Relaxed structures: Im-3m Na(110) on R-3m CaGa2As2(11-20)

9 cells of Na(110) on 2 of CaGa2As2(11-20), with [3-3-1] along [2-201]; the film is strained by +4.1% and −1.4% in the plane and −0.1% along its normal. The learned potential PET-MAD placed the film on the substrate, for up to three pairs of terminations. DFT then relaxed up to 6 Å on each side of the interface, with the rest of the substrate held and the rest of the film rigid, and the same atoms of each slab alone.

The interface (As48Ca24Ga48Na36), relaxed in r2SCAN+rVV10:
156
Lattice="-4.5912 8.2967 0 -9.1824 -8.2967 0 0 0 48" pbc="T T F"
As -12.54 -1.856 7.424
As -5.653 -1.856 7.424
As -8.13 1.868 7.434
As -1.244 1.868 7.434
Ca -10.333 0.003 7.649
Ca -3.446 0.003 7.649
Ga -8.41 -5.315 7.906
Ga -7.66 -2.998 7.892
Ga -6.114 2.981 7.906
Ga -5.364 5.299 7.892
Ca -6.89 0 9.431
Ca -0.003 0 9.431
Ga -11.54 -2.928 9.455
Ga -4.653 -2.928 9.455
As -9.187 -1.909 9.52
As -2.3 -1.909 9.52
As -11.467 1.905 9.534
As -4.58 1.905 9.534
Ga -9.12 2.933 9.462
Ga -2.233 2.933 9.462
Ga -8.075 -5.37 11.541
Ga -7.998 -2.921 11.535
As -12.608 -1.906 11.526
As -5.721 -1.906 11.526
Ca -10.331 -0.005 11.538
Ca -3.444 -0.005 11.538
As -8.052 1.905 11.528
As -1.165 1.905 11.528
Ga -5.779 2.927 11.541
Ga -5.703 5.376 11.535
Ga -11.478 -2.937 13.504
Ga -4.591 -2.937 13.504
As -9.182 -1.917 13.504
As -2.296 -1.917 13.504
Ca -6.887 0 13.504
Ca 0 0 13.504
As -11.478 1.917 13.504
As -4.591 1.917 13.504
Ga -9.182 2.937 13.504
Ga -2.296 2.937 13.504
Ga -8.035 -5.36 15.492
Ga -8.035 -2.937 15.492
As -12.626 -1.917 15.492
As -5.739 -1.917 15.492
Ca -10.33 0 15.492
Ca -3.443 0 15.492
As -8.035 1.917 15.492
As -1.148 1.917 15.492
Ga -5.739 2.937 15.492
Ga -5.739 5.36 15.492
Ga -11.478 -2.937 17.48
Ga -4.591 -2.937 17.48
As -9.182 -1.917 17.48
As -2.296 -1.917 17.48
Ca -6.887 0 17.48
Ca 0 0 17.48
As -11.478 1.917 17.48
As -4.591 1.917 17.48
Ga -9.182 2.937 17.48
Ga -2.296 2.937 17.48
Ga -8.035 -5.36 19.468
Ga -8.035 -2.937 19.468
As -12.626 -1.917 19.468
As -5.739 -1.917 19.468
Ca -10.33 0 19.468
Ca -3.443 0 19.468
As -8.035 1.917 19.468
As -1.148 1.917 19.468
Ga -5.739 2.937 19.468
Ga -5.739 5.36 19.468
Ga -11.478 -2.937 21.456
Ga -4.591 -2.937 21.456
As -9.182 -1.917 21.456
As -2.296 -1.917 21.456
Ca -6.887 0 21.456
Ca 0 0 21.456
As -11.478 1.917 21.456
As -4.591 1.917 21.456
Ga -9.182 2.937 21.456
Ga -2.296 2.937 21.456
Ga -8.035 -5.36 23.444
Ga -8.035 -2.937 23.444
As -12.626 -1.917 23.444
As -5.739 -1.917 23.444
Ca -10.33 0 23.444
Ca -3.443 0 23.444
As -8.035 1.917 23.444
As -1.148 1.917 23.444
Ga -5.739 2.937 23.444
Ga -5.739 5.36 23.444
Ga -11.458 -2.941 25.405
Ga -4.588 -2.917 25.447
As -9.184 -1.906 25.418
As -2.288 -1.923 25.435
Ca -13.769 -0.005 25.408
As -11.475 1.923 25.425
As -4.598 1.901 25.423
Ga -9.187 2.944 25.436
Ga -2.328 2.932 25.399
Ca -6.89 0.005 25.458
Ga -8.04 -5.366 27.414
Ga -8.083 -2.89 27.43
As -12.587 -1.992 27.398
As -1.177 1.974 27.377
Ga -5.737 5.354 27.443
As -5.723 -1.969 27.462
Ca -10.317 0.008 27.478
Ca -3.445 -0.027 27.494
As -8.065 2.008 27.471
Ga -5.679 2.898 27.454
Ca -4.607 8.28 29.119
Ca -6.878 0.068 29.288
As -11.6 1.853 29.437
As -9.141 -1.86 29.491
As -2.184 -1.933 29.487
As -4.561 1.893 29.479
Ga -11.593 -2.811 29.604
Ga -2.15 2.837 29.555
Ga -4.592 -2.736 29.715
Ga -9.247 2.796 29.681
Na -7.238 -3.82 30.176
Na -6.585 3.69 30.411
Na -3.413 -0.142 31.31
Na -10.371 0.085 31.257
Na -9.037 -6.275 31.845
Na -4.724 6.287 31.84
Na -3.625 3.091 32.049
Na -10.049 -3.032 32.083
Na -6.485 -1.688 32.315
Na -8.684 2.554 33.021
Na -7.547 -4.79 34.728
Na -12.008 -0.4 34.66
Na -1.723 0.458 34.685
Na -5.395 1.275 34.677
Na -4.41 -2.378 34.855
Na -8.512 -1.064 34.947
Na -5.599 4.906 34.887
Na -11.232 -4.174 35.053
Na -9.271 -6.421 37.813
Na -6.21 -3.655 37.813
Na -9.781 -2.733 37.813
Na -3.149 -0.89 37.813
Na -6.72 0.032 37.813
Na -10.291 0.954 37.813
Na -3.659 2.798 37.813
Na -7.23 3.72 37.813
Na -4.169 6.485 37.813
Na -7.74 -5.034 40.767
Na -11.311 -4.112 40.767
Na -4.679 -2.268 40.767
Na -8.25 -1.347 40.767
Na -11.821 -0.425 40.767
Na -1.618 0.497 40.767
Na -5.189 1.419 40.767
Na -8.76 2.341 40.767
Na -5.699 5.106 40.767

The strained slab of Im-3m Na(110) alone (Na36), relaxed in r2SCAN+rVV10:
36
Lattice="-4.5912 8.2967 0 -9.1824 -8.2967 0 0 0 22.4" pbc="T T F"
Na -9.258 -6.43 6.791
Na -6.206 -3.663 6.793
Na -9.779 -2.734 6.805
Na -3.146 -0.898 6.78
Na -6.716 0.024 6.796
Na -10.287 0.946 6.797
Na -3.65 2.787 6.799
Na -7.222 3.711 6.797
Na -4.161 6.48 6.795
Na -7.737 -5.045 9.709
Na -11.303 -4.122 9.716
Na -4.663 -2.281 9.705
Na -8.236 -1.357 9.717
Na -11.818 -0.436 9.711
Na -1.625 0.492 9.702
Na -5.185 1.408 9.71
Na -8.76 2.331 9.713
Na -5.691 5.098 9.712
Na -9.264 -6.423 12.666
Na -6.203 -3.658 12.666
Na -9.774 -2.736 12.666
Na -3.142 -0.892 12.666
Na -6.713 0.029 12.666
Na -10.284 0.951 12.666
Na -3.653 2.795 12.666
Na -7.223 3.717 12.666
Na -4.163 6.482 12.666
Na -7.733 -5.037 15.62
Na -11.304 -4.115 15.62
Na -4.673 -2.271 15.62
Na -8.244 -1.349 15.62
Na -11.815 -0.427 15.62
Na -1.612 0.494 15.62
Na -5.183 1.416 15.62
Na -8.754 2.338 15.62
Na -5.693 5.104 15.62
